Relaxed surfaces of Ti2GeSi (P21/m)

Miller indices refer to the conventional cell with roughly a = 5.1 Å, b = 3.7 Å, c = 6.7 Å, beta = 90.0°. A slab's termination, or an adsorbate's site, needn't be the most stable one. Unless it was free, the lattice is the bulk crystal's, which may come from another functional.

A (012) slab (8 Ge, 8 Si and 16 Ti atoms), relaxed in RPBE:
32
Lattice="5.101 0 0 -0.0292 10.0196 0 0 0 22.9914" pbc="T T F"
Ge 4.275 2.854 7.209
Si 3.306 7.805 7.262
Ti 3.228 0.326 7.69
Ti 4.475 5.41 7.726
Ge 0.753 0.95 7.765
Si 1.862 5.988 7.945
Ti 1.854 3.375 8.145
Ti 0.636 8.321 8.082
Ge 4.381 0.06 9.935
Si 3.197 5.021 9.882
Ti 3.255 7.617 9.909
Ti 4.449 2.708 9.988
Ti 0.606 5.591 10.404
Ti 1.89 0.67 10.478
Si 1.782 3.247 10.69
Ge 0.862 8.219 10.661
Si 3.319 2.285 12.301
Ge 4.209 7.332 12.331
Ti 3.211 4.862 12.513
Ti 4.466 9.961 12.588
Ti 0.652 2.824 13.003
Si 1.904 0.51 13.11
Ge 0.72 5.472 13.056
Ti 1.817 7.934 13.083
Ti 3.247 2.157 14.847
Ti 4.435 7.23 14.91
Si 3.21 9.564 15.047
Ge 4.348 4.582 15.226
Ti 0.626 0.122 15.266
Ti 1.873 5.206 15.301
Si 1.766 7.747 15.73
Ge 0.826 2.678 15.783

A (012) slab with H added as an adsorbate (16 Ge, 1 H, 16 Si and 32 Ti atoms), relaxed in RPBE with the first 32 atoms held:
65
Lattice="-10.202 0 0 -5.0718 -10.0196 0 0 0 22.9914" pbc="T T F"
Ge -10.999 -7.166 5.959
Ge -5.898 -7.166 5.959
Si -6.867 -2.215 6.012
Si -1.766 -2.215 6.012
Ti -12.046 -9.694 6.44
Ti -6.945 -9.694 6.44
Ge -14.52 -9.07 6.515
Ge -9.419 -9.07 6.515
Ti -10.799 -4.61 6.476
Ti -5.698 -4.61 6.476
Si -8.311 -4.032 6.695
Si -3.21 -4.032 6.695
Ti -9.536 -1.699 6.832
Ti -4.435 -1.699 6.832
Ti -13.42 -6.645 6.895
Ti -8.319 -6.645 6.895
Si -12.077 -4.998 8.632
Si -6.976 -4.998 8.632
Ge -10.893 -9.96 8.685
Ge -5.792 -9.96 8.685
Ti -10.825 -7.312 8.738
Ti -5.724 -7.312 8.738
Ti -6.918 -2.403 8.659
Ti -1.817 -2.403 8.659
Ti -13.384 -9.349 9.228
Ti -8.283 -9.349 9.228
Ti -9.567 -4.429 9.154
Ti -4.466 -4.429 9.154
Si -13.492 -6.772 9.44
Si -8.391 -6.772 9.44
Ge -9.31 -1.8 9.411
Ge -4.209 -1.8 9.411
Si -11.96 -7.751 11.049
Si -6.853 -7.752 11.046
Ge -11.054 -2.717 11.087
Ge -5.959 -2.706 11.076
Ti -12.06 -5.177 11.261
Ti -6.955 -5.175 11.26
Ti -5.72 -0.077 11.33
Ti -0.617 -0.092 11.349
Ti -9.524 -7.204 11.748
Si -8.293 -9.518 11.833
Ti -4.417 -7.212 11.753
Ge -9.441 -4.563 11.805
Ge -4.344 -4.565 11.805
Ti -8.351 -2.096 11.826
Ti -3.249 -2.094 11.831
Si -13.377 -9.524 11.867
Ti -12.02 -7.871 13.598
Ti -6.928 -7.881 13.59
Ti -10.798 -2.78 13.694
Ti -5.718 -2.809 13.653
Si -1.921 -0.443 13.737
Si -6.958 -0.462 13.794
Ti -14.658 -9.963 14.017
Ti -9.545 -9.915 14.01
Ge -5.814 -5.461 13.968
Ge -10.917 -5.447 13.977
Ti -8.289 -4.843 14.049
Ti -3.193 -4.841 14.05
Ge -9.346 -7.362 14.53
Ge -4.246 -7.383 14.533
Si -8.318 -2.32 14.46
Si -3.309 -2.288 14.487
H -10.745 -1.231 14.794

A (012) slab with H added as an adsorbate (16 Ge, 1 H, 16 Si and 32 Ti atoms), relaxed in RPBE with the first 32 atoms held:
65
Lattice="-10.202 0 0 -5.0718 -10.0196 0 0 0 22.9914" pbc="T T F"
Ge -10.999 -7.166 5.959
Ge -5.898 -7.166 5.959
Si -6.867 -2.215 6.012
Si -1.766 -2.215 6.012
Ti -12.046 -9.694 6.44
Ti -6.945 -9.694 6.44
Ge -14.52 -9.07 6.515
Ge -9.419 -9.07 6.515
Ti -10.799 -4.61 6.476
Ti -5.698 -4.61 6.476
Si -8.311 -4.032 6.695
Si -3.21 -4.032 6.695
Ti -9.536 -1.699 6.832
Ti -4.435 -1.699 6.832
Ti -13.42 -6.645 6.895
Ti -8.319 -6.645 6.895
Si -12.077 -4.998 8.632
Si -6.976 -4.998 8.632
Ge -10.893 -9.96 8.685
Ge -5.792 -9.96 8.685
Ti -10.825 -7.312 8.738
Ti -5.724 -7.312 8.738
Ti -6.918 -2.403 8.659
Ti -1.817 -2.403 8.659
Ti -13.384 -9.349 9.228
Ti -8.283 -9.349 9.228
Ti -9.567 -4.429 9.154
Ti -4.466 -4.429 9.154
Si -13.492 -6.772 9.44
Si -8.391 -6.772 9.44
Ge -9.31 -1.8 9.411
Ge -4.209 -1.8 9.411
Si -11.96 -7.74 11.047
Si -6.858 -7.747 11.049
Ge -11.06 -2.697 11.08
Ge -5.956 -2.7 11.075
Ti -12.064 -5.161 11.26
Ti -6.959 -5.168 11.264
Ti -5.714 -0.061 11.335
Ti -0.608 -0.07 11.338
Ti -9.52 -7.205 11.745
Ti -4.421 -7.204 11.747
Ge -9.45 -4.556 11.798
Ge -4.35 -4.558 11.822
Ti -8.347 -2.089 11.825
Ti -3.251 -2.093 11.826
Si -13.373 -9.517 11.857
Si -8.273 -9.52 11.858
Ti -12.031 -7.874 13.591
Ti -6.923 -7.869 13.598
Ti -10.859 -2.823 13.669
Ti -5.775 -2.818 13.656
Si -6.974 -0.463 13.799
Si -1.86 -0.453 13.803
Ge -10.918 -5.474 13.923
Ti -14.648 -9.885 14.016
Ti -9.562 -9.858 14.012
Ge -5.831 -5.447 13.977
Ti -8.307 -4.804 14.055
Ti -3.189 -4.76 14.083
Si -3.433 -2.192 14.442
Ge -9.336 -7.331 14.539
Ge -4.239 -7.328 14.533
Si -8.434 -2.269 14.477
H -2.159 -3.32 14.92

A (012) slab with H added as an adsorbate (16 Ge, 1 H, 16 Si and 32 Ti atoms), relaxed in RPBE with the first 32 atoms held:
65
Lattice="-10.202 0 0 -5.0718 -10.0196 0 0 0 22.9914" pbc="T T F"
Ge -10.999 -7.166 5.959
Ge -5.898 -7.166 5.959
Si -6.867 -2.215 6.012
Si -1.766 -2.215 6.012
Ti -12.046 -9.694 6.44
Ti -6.945 -9.694 6.44
Ge -14.52 -9.07 6.515
Ge -9.419 -9.07 6.515
Ti -10.799 -4.61 6.476
Ti -5.698 -4.61 6.476
Si -8.311 -4.032 6.695
Si -3.21 -4.032 6.695
Ti -9.536 -1.699 6.832
Ti -4.435 -1.699 6.832
Ti -13.42 -6.645 6.895
Ti -8.319 -6.645 6.895
Si -12.077 -4.998 8.632
Si -6.976 -4.998 8.632
Ge -10.893 -9.96 8.685
Ge -5.792 -9.96 8.685
Ti -10.825 -7.312 8.738
Ti -5.724 -7.312 8.738
Ti -6.918 -2.403 8.659
Ti -1.817 -2.403 8.659
Ti -13.384 -9.349 9.228
Ti -8.283 -9.349 9.228
Ti -9.567 -4.429 9.154
Ti -4.466 -4.429 9.154
Si -13.492 -6.772 9.44
Si -8.391 -6.772 9.44
Ge -9.31 -1.8 9.411
Ge -4.209 -1.8 9.411
Si -6.86 -7.747 11.048
Si -11.955 -7.741 11.054
Ge -11.063 -2.702 11.078
Ge -5.953 -2.707 11.078
Ti -12.052 -5.175 11.274
Ti -6.95 -5.168 11.262
Ti -5.719 -0.071 11.328
Ti -0.618 -0.069 11.337
Ti -9.517 -7.214 11.727
Ti -4.431 -7.195 11.746
Ge -9.464 -4.574 11.803
Ti -8.355 -2.096 11.83
Ti -3.258 -2.089 11.831
Si -13.383 -9.513 11.855
Si -8.282 -9.52 11.854
Ge -4.326 -4.551 11.855
Ti -12.05 -7.861 13.594
Ti -6.969 -7.857 13.592
Ti -10.821 -2.763 13.646
Ti -5.769 -2.785 13.662
Si -6.98 -0.453 13.79
Si -1.886 -0.454 13.797
Ti -14.667 -9.902 14.012
Ti -9.568 -9.893 14.011
Ge -5.866 -5.436 13.978
Ti -8.347 -4.816 14.049
Ge -10.987 -5.398 14.094
Ti -3.238 -4.817 14.206
Ge -4.3 -7.358 14.531
Ge -9.399 -7.338 14.511
Si -8.413 -2.27 14.481
Si -3.356 -2.242 14.475
H -12.169 -4.925 15.509

A (012) slab with S added as an adsorbate (16 Ge, 1 S, 16 Si and 32 Ti atoms), relaxed in RPBE with the first 32 atoms held:
65
Lattice="-10.202 0 0 -5.0718 -10.0196 0 0 0 22.9914" pbc="T T F"
Ge -10.999 -7.166 5.959
Ge -5.898 -7.166 5.959
Si -6.867 -2.215 6.012
Si -1.766 -2.215 6.012
Ti -12.046 -9.694 6.44
Ti -6.945 -9.694 6.44
Ge -14.52 -9.07 6.515
Ge -9.419 -9.07 6.515
Ti -10.799 -4.61 6.476
Ti -5.698 -4.61 6.476
Si -8.311 -4.032 6.695
Si -3.21 -4.032 6.695
Ti -9.536 -1.699 6.832
Ti -4.435 -1.699 6.832
Ti -13.42 -6.645 6.895
Ti -8.319 -6.645 6.895
Si -12.077 -4.998 8.632
Si -6.976 -4.998 8.632
Ge -10.893 -9.96 8.685
Ge -5.792 -9.96 8.685
Ti -10.825 -7.312 8.738
Ti -5.724 -7.312 8.738
Ti -6.918 -2.403 8.659
Ti -1.817 -2.403 8.659
Ti -13.384 -9.349 9.228
Ti -8.283 -9.349 9.228
Ti -9.567 -4.429 9.154
Ti -4.466 -4.429 9.154
Si -13.492 -6.772 9.44
Si -8.391 -6.772 9.44
Ge -9.31 -1.8 9.411
Ge -4.209 -1.8 9.411
Si -11.962 -7.738 11.044
Si -6.856 -7.742 11.045
Ge -11.055 -2.688 11.105
Ge -5.949 -2.704 11.067
Ti -12.067 -5.15 11.246
Ti -6.956 -5.167 11.259
Ti -5.717 -0.062 11.338
Ti -0.602 -0.06 11.328
Ti -9.519 -7.199 11.746
Ti -4.424 -7.2 11.748
Ge -4.346 -4.56 11.844
Ge -9.445 -4.545 11.788
Ti -8.334 -2.086 11.819
Si -13.375 -9.514 11.856
Si -8.275 -9.52 11.852
Ti -3.247 -2.109 11.857
Ti -12.039 -7.874 13.585
Ti -6.926 -7.849 13.586
Ti -5.808 -2.803 13.645
Ti -10.879 -2.816 13.73
Ge -10.904 -5.503 13.829
Si -6.989 -0.457 13.795
Si -1.878 -0.424 13.758
Ti -14.667 -9.891 14.01
Ti -9.581 -9.833 14.006
Ge -5.829 -5.44 13.98
Ti -8.301 -4.809 14.044
Ti -3.19 -4.783 14.155
Ge -9.329 -7.322 14.548
Ge -4.246 -7.337 14.538
Si -8.441 -2.269 14.474
Si -3.507 -2.137 14.526
S -2.108 -3.275 15.772

A (012) slab with S added as an adsorbate (16 Ge, 1 S, 16 Si and 32 Ti atoms), relaxed in RPBE with the first 32 atoms held:
65
Lattice="-10.202 0 0 -5.0718 -10.0196 0 0 0 22.9914" pbc="T T F"
Ge -10.999 -7.166 5.959
Ge -5.898 -7.166 5.959
Si -6.867 -2.215 6.012
Si -1.766 -2.215 6.012
Ti -12.046 -9.694 6.44
Ti -6.945 -9.694 6.44
Ge -14.52 -9.07 6.515
Ge -9.419 -9.07 6.515
Ti -10.799 -4.61 6.476
Ti -5.698 -4.61 6.476
Si -8.311 -4.032 6.695
Si -3.21 -4.032 6.695
Ti -9.536 -1.699 6.832
Ti -4.435 -1.699 6.832
Ti -13.42 -6.645 6.895
Ti -8.319 -6.645 6.895
Si -12.077 -4.998 8.632
Si -6.976 -4.998 8.632
Ge -10.893 -9.96 8.685
Ge -5.792 -9.96 8.685
Ti -10.825 -7.312 8.738
Ti -5.724 -7.312 8.738
Ti -6.918 -2.403 8.659
Ti -1.817 -2.403 8.659
Ti -13.384 -9.349 9.228
Ti -8.283 -9.349 9.228
Ti -9.567 -4.429 9.154
Ti -4.466 -4.429 9.154
Si -13.492 -6.772 9.44
Si -8.391 -6.772 9.44
Ge -9.31 -1.8 9.411
Ge -4.209 -1.8 9.411
Si -6.863 -7.75 11.037
Si -11.956 -7.733 11.069
Ge -11.063 -2.693 11.075
Ge -5.957 -2.691 11.078
Ti -12.066 -5.155 11.256
Ti -6.958 -5.167 11.262
Ti -0.603 -0.065 11.328
Ti -5.699 -0.044 11.333
Ti -4.438 -7.201 11.739
Si -13.365 -9.51 11.841
Ti -9.519 -7.211 11.766
Ge -9.449 -4.561 11.811
Ge -4.348 -4.555 11.806
Ti -8.359 -2.09 11.823
Ti -3.253 -2.091 11.831
Si -8.265 -9.52 11.879
Ti -6.838 -7.902 13.574
Ti -10.829 -2.784 13.649
Ti -11.987 -7.899 13.657
Ti -5.723 -2.799 13.655
Si -6.979 -0.509 13.695
Si -1.845 -0.474 13.798
Ge -10.909 -5.42 13.912
Ti -14.639 -9.892 13.999
Ge -5.804 -5.447 13.953
Ti -9.536 -9.884 14.104
Ti -3.176 -4.815 14.051
Ti -8.265 -4.737 14.066
Ge -4.209 -7.34 14.536
Si -3.295 -2.276 14.482
Si -8.414 -2.246 14.489
Ge -9.102 -7.192 14.603
S -10.674 -8.46 15.722
